Relaxed structures from a DFT study of MeCHO adsorbed on amorphous Si2N2O with 1.7 NH2, 3.4 OH and 3.4 NH per nm²

They can include metastable forms and reference structures, such as a clean host or a free molecule. Learned potentials proposed many of the starting structures, and made any amorphous part.

A slab (C2H28N38O19Si35), relaxed in r2SCAN+rVV10 with the first 43 atoms held:
122
Lattice="10.922 0 0 0.0679 10.7905 0 0 0 33" pbc="T T F"
H 0.708 9.594 5
H 10.115 7.177 5.79
N 0.896 10.101 5.853
H 7.609 5.787 5.981
H 4.85 7.588 6.139
H 3.106 3.447 6.18
H 0.412 4.178 6.151
H 6.426 8.573 6.28
H 3.903 5.499 6.486
H 7.761 3.693 6.649
O 9.733 1.228 6.785
H 4.053 0.94 6.923
N 7.094 8.241 6.956
Si 10.594 10.637 6.956
N 2.712 3.195 7.079
Si 4.576 6.609 7.206
Si 7.427 6.565 7.23
Si 10.137 7.73 7.165
N 9.49 9.339 7.226
N 7.232 0.273 7.261
Si 1.631 9.395 7.302
H 3.095 9.39 7.338
N 7.762 3.068 7.436
Si 1.142 3.917 7.402
H 6.286 0.528 7.525
Si 8.35 1.5 7.583
N 0.922 7.84 7.628
Si 3.59 1.934 7.909
Si 7.85 9.495 7.861
N 6.018 6.035 8.082
N 8.939 6.819 8.06
N 0.775 10.541 8.269
N 3.588 7.161 8.469
O 0.424 2.97 8.571
N 1.164 5.246 8.554
Si 1.85 6.815 8.665
O 4.874 2.335 8.835
O 2.588 1.441 9.069
Si 8.107 3.356 9.133
N 8.503 1.684 9.304
N 9.365 4.446 9.44
Si 9.002 6.091 9.548
Si 0.161 4.258 9.594
Si 1.461 0.438 9.604
N 7.648 9.655 9.608
Si 6.167 5.468 9.733
N 6.686 3.827 9.953
Si 7.761 0.532 10.245
Si 3.836 7.174 10.189
Si 5.571 2.563 10.285
O 10.339 6.594 10.299
N 2.104 7.25 10.349
O 2.452 10.033 10.265
N 7.53 6.299 10.397
O 4.795 5.887 10.496
N 0.434 1.038 10.883
N 6.262 1.102 10.948
N 0.134 9.101 11.048
O 4.384 8.375 11.143
Si 1.806 8.778 11.061
O 4.602 3.342 11.307
N 0.407 4.016 11.328
Si 7.949 9.212 11.323
Si 10.413 7.643 11.548
N 8.796 10.73 11.525
Si 10.46 10.602 11.654
Si 0.826 2.413 11.863
N 8.818 7.917 11.966
Si 7.987 6.41 12.057
N 2.441 2.248 12.344
Si 5.922 0.199 12.443
N 6.627 9.358 12.42
Si 3.686 3.381 12.606
Si 10.747 5.09 12.713
N 0.359 6.758 12.713
N 2.304 8.696 12.716
Si 3.985 8.99 12.659
N 8.987 5.191 12.83
N 4.306 10.703 12.755
O 3.221 4.844 13.097
O 10.903 2.126 13.274
N 6.843 6.468 13.276
O 10.722 10.439 13.28
Si 3.236 1.136 13.423
O 6.607 1.078 13.653
Si 6.446 8.111 13.706
Si 1.371 7.694 13.774
N 4.341 2.432 13.91
O 6.658 3.831 13.922
N 4.769 8.237 13.958
N 0.664 4.541 14.124
Si 7.717 5.087 14.103
Si 0.32 0.829 14.217
H 0.584 3.541 14.255
Si 6.002 2.411 14.367
H 4.259 7.466 14.382
N 2.002 0.67 14.524
Si 2.288 5.038 14.451
H 10.723 9.04 14.535
N 2.339 6.697 14.781
O 0.496 8.486 14.913
O 7.359 8.565 14.988
H 9.912 3.966 15.229
H 2.278 10.73 15.196
H 3.394 3.412 15.411
N 8.911 3.975 15.411
H 7.668 7.785 15.473
H 9.548 0.53 15.608
O 10.44 0.892 15.628
H 8.566 3.047 15.642
O 7.717 5.833 15.625
O 2.862 4.174 15.702
H 2.243 6.943 15.759
N 6.369 2.202 16.033
H 10.291 6.204 16.16
H 6.254 1.267 16.402
C 8.544 4.987 16.413
H 5.995 2.872 16.691
C 9.724 5.741 16.972
H 7.947 4.523 17.205
H 10.38 5.073 17.532
H 9.372 6.529 17.639

A slab (C2H28N38O19Si35), relaxed in r2SCAN+rVV10 with the first 43 atoms held:
122
Lattice="10.922 0 0 0.0679 10.7905 0 0 0 33" pbc="T T F"
H 0.708 9.594 5
H 10.115 7.177 5.79
N 0.896 10.101 5.853
H 7.609 5.787 5.981
H 4.85 7.588 6.139
H 3.106 3.447 6.18
H 0.412 4.178 6.151
H 6.426 8.573 6.28
H 3.903 5.499 6.486
H 7.761 3.693 6.649
O 9.733 1.228 6.785
H 4.053 0.94 6.923
N 7.094 8.241 6.956
Si 10.594 10.637 6.956
N 2.712 3.195 7.079
Si 4.576 6.609 7.206
Si 7.427 6.565 7.23
Si 10.137 7.73 7.165
N 9.49 9.339 7.226
N 7.232 0.273 7.261
Si 1.631 9.395 7.302
H 3.095 9.39 7.338
N 7.762 3.068 7.436
Si 1.142 3.917 7.402
H 6.286 0.528 7.525
Si 8.35 1.5 7.583
N 0.922 7.84 7.628
Si 3.59 1.934 7.909
Si 7.85 9.495 7.861
N 6.018 6.035 8.082
N 8.939 6.819 8.06
N 0.775 10.541 8.269
N 3.588 7.161 8.469
O 0.424 2.97 8.571
N 1.164 5.246 8.554
Si 1.85 6.815 8.665
O 4.874 2.335 8.835
O 2.588 1.441 9.069
Si 8.107 3.356 9.133
N 8.503 1.684 9.304
N 9.365 4.446 9.44
Si 9.002 6.091 9.548
Si 0.161 4.258 9.594
Si 1.455 0.442 9.61
N 7.651 9.658 9.616
Si 6.159 5.465 9.726
N 6.686 3.829 9.954
Si 3.834 7.18 10.189
Si 7.764 0.538 10.258
Si 5.567 2.565 10.291
O 10.334 6.611 10.292
N 2.102 7.26 10.347
O 2.445 10.037 10.275
N 7.521 6.312 10.375
O 4.795 5.893 10.496
N 0.424 1.039 10.887
N 6.267 1.11 10.974
O 4.392 8.375 11.147
Si 1.802 8.782 11.071
N 0.131 9.11 11.088
O 4.594 3.369 11.294
N 0.417 4.019 11.323
Si 7.956 9.215 11.332
N 8.794 10.731 11.54
Si 10.418 7.641 11.556
Si 10.461 10.617 11.694
Si 0.826 2.415 11.868
Si 7.993 6.414 12.013
N 8.818 7.913 11.977
N 2.448 2.231 12.308
N 6.641 9.34 12.448
Si 5.933 0.193 12.472
Si 3.666 3.384 12.589
Si 10.741 5.072 12.704
N 8.978 5.159 12.743
N 0.362 6.739 12.702
N 2.309 8.68 12.722
Si 3.985 8.988 12.662
N 4.315 10.694 12.755
O 3.152 4.828 13.093
N 6.831 6.426 13.24
O 10.904 2.152 13.268
O 10.711 10.481 13.325
Si 3.241 1.136 13.403
O 6.602 1.04 13.707
Si 6.433 8.072 13.697
O 6.74 3.723 13.83
Si 1.37 7.673 13.775
N 4.34 2.444 13.882
Si 7.684 5.035 13.936
N 4.769 8.22 13.958
N 0.586 4.577 14.161
Si 0.328 0.888 14.253
Si 5.979 2.382 14.395
H 4.235 7.478 14.406
N 2.02 0.679 14.5
H 0.324 3.674 14.527
Si 2.23 5.012 14.46
H 10.823 9.14 14.459
N 2.337 6.678 14.789
O 0.476 8.482 14.882
O 7.351 8.358 15.033
H 2.297 10.776 15.209
H 7.771 7.54 15.342
H 3.316 3.36 15.388
N 8.239 5.296 15.533
H 9.242 5.4 15.633
O 10.578 0.988 15.7
O 2.815 4.135 15.698
H 2.189 6.914 15.763
H 9.64 0.765 15.889
N 6.151 2.293 16.078
H 7.884 4.665 16.24
H 6.726 1.572 16.494
O 8.209 0.223 16.642
H 5.452 2.656 16.704
H 9.216 9.244 16.748
C 8.341 9.86 17.023
H 7.153 8.207 17.659
C 7.336 9.245 17.93
H 6.409 9.815 17.925
H 7.758 9.251 18.942

A slab (C2H28N38O19Si35), relaxed in r2SCAN+rVV10 with the first 43 atoms held:
122
Lattice="10.922 0 0 0.0679 10.7905 0 0 0 33" pbc="T T F"
H 0.708 9.594 5
H 10.115 7.177 5.79
N 0.896 10.101 5.853
H 7.609 5.787 5.981
H 4.85 7.588 6.139
H 3.106 3.447 6.18
H 0.412 4.178 6.151
H 6.426 8.573 6.28
H 3.903 5.499 6.486
H 7.761 3.693 6.649
O 9.733 1.228 6.785
H 4.053 0.94 6.923
N 7.094 8.241 6.956
Si 10.594 10.637 6.956
N 2.712 3.195 7.079
Si 4.576 6.609 7.206
Si 7.427 6.565 7.23
Si 10.137 7.73 7.165
N 9.49 9.339 7.226
N 7.232 0.273 7.261
Si 1.631 9.395 7.302
H 3.095 9.39 7.338
N 7.762 3.068 7.436
Si 1.142 3.917 7.402
H 6.286 0.528 7.525
Si 8.35 1.5 7.583
N 0.922 7.84 7.628
Si 3.59 1.934 7.909
Si 7.85 9.495 7.861
N 6.018 6.035 8.082
N 8.939 6.819 8.06
N 0.775 10.541 8.269
N 3.588 7.161 8.469
O 0.424 2.97 8.571
N 1.164 5.246 8.554
Si 1.85 6.815 8.665
O 4.874 2.335 8.835
O 2.588 1.441 9.069
Si 8.107 3.356 9.133
N 8.503 1.684 9.304
N 9.365 4.446 9.44
Si 9.002 6.091 9.548
Si 0.161 4.258 9.594
Si 1.458 0.441 9.606
N 7.655 9.654 9.61
Si 6.164 5.466 9.732
N 6.687 3.828 9.954
Si 3.834 7.169 10.184
Si 7.764 0.534 10.251
Si 5.567 2.564 10.289
O 10.332 6.604 10.305
N 2.1 7.249 10.347
O 2.45 10.032 10.258
N 7.527 6.308 10.399
O 4.794 5.883 10.497
N 0.429 1.04 10.883
N 6.263 1.103 10.956
O 4.398 8.371 11.12
Si 1.808 8.779 11.055
N 0.137 9.107 11.077
O 4.593 3.354 11.297
N 0.419 4.022 11.324
Si 7.95 9.21 11.326
N 8.795 10.727 11.533
Si 10.423 7.643 11.561
Si 10.461 10.614 11.675
Si 0.832 2.417 11.864
Si 8.002 6.425 12.045
N 8.827 7.922 11.987
N 2.446 2.226 12.326
Si 5.917 0.176 12.441
N 6.619 9.33 12.411
Si 3.683 3.36 12.606
Si 4.002 8.976 12.639
Si 10.748 5.068 12.713
N 0.359 6.747 12.726
N 2.326 8.675 12.696
N 4.301 10.684 12.734
N 8.986 5.165 12.788
O 3.18 4.808 13.111
O 10.896 2.156 13.258
N 6.872 6.462 13.306
O 10.715 10.479 13.307
Si 3.24 1.12 13.411
O 6.589 1.003 13.681
O 6.727 3.72 13.732
Si 6.443 8.118 13.743
Si 1.415 7.678 13.762
N 4.361 2.405 13.885
N 4.766 8.215 13.943
Si 7.659 5.03 13.954
Si 0.324 0.89 14.228
N 0.607 4.573 14.161
Si 6.026 2.377 14.348
H 4.245 7.463 14.386
H 10.914 9.188 14.449
N 2.006 0.671 14.513
H 0.334 3.679 14.541
Si 2.252 4.998 14.47
N 2.356 6.668 14.777
H 9.977 6.676 14.946
O 0.581 8.543 14.876
O 7.276 8.536 15.061
H 2.267 10.73 15.188
H 8.056 7.957 15.283
H 3.394 3.405 15.479
O 8.009 4.971 15.534
H 9.526 0.937 15.633
O 10.488 0.982 15.654
O 2.808 4.138 15.726
N 9.356 6.885 15.723
H 2.284 6.932 15.751
N 6.378 2.351 15.999
C 8.932 5.659 16.371
H 9.914 7.453 16.351
H 6.657 3.189 16.481
H 9.773 4.969 16.525
H 6.125 1.597 16.614
H 7.414 6.651 17.508
C 8.249 5.971 17.682
H 7.878 5.053 18.139
H 8.951 6.438 18.375
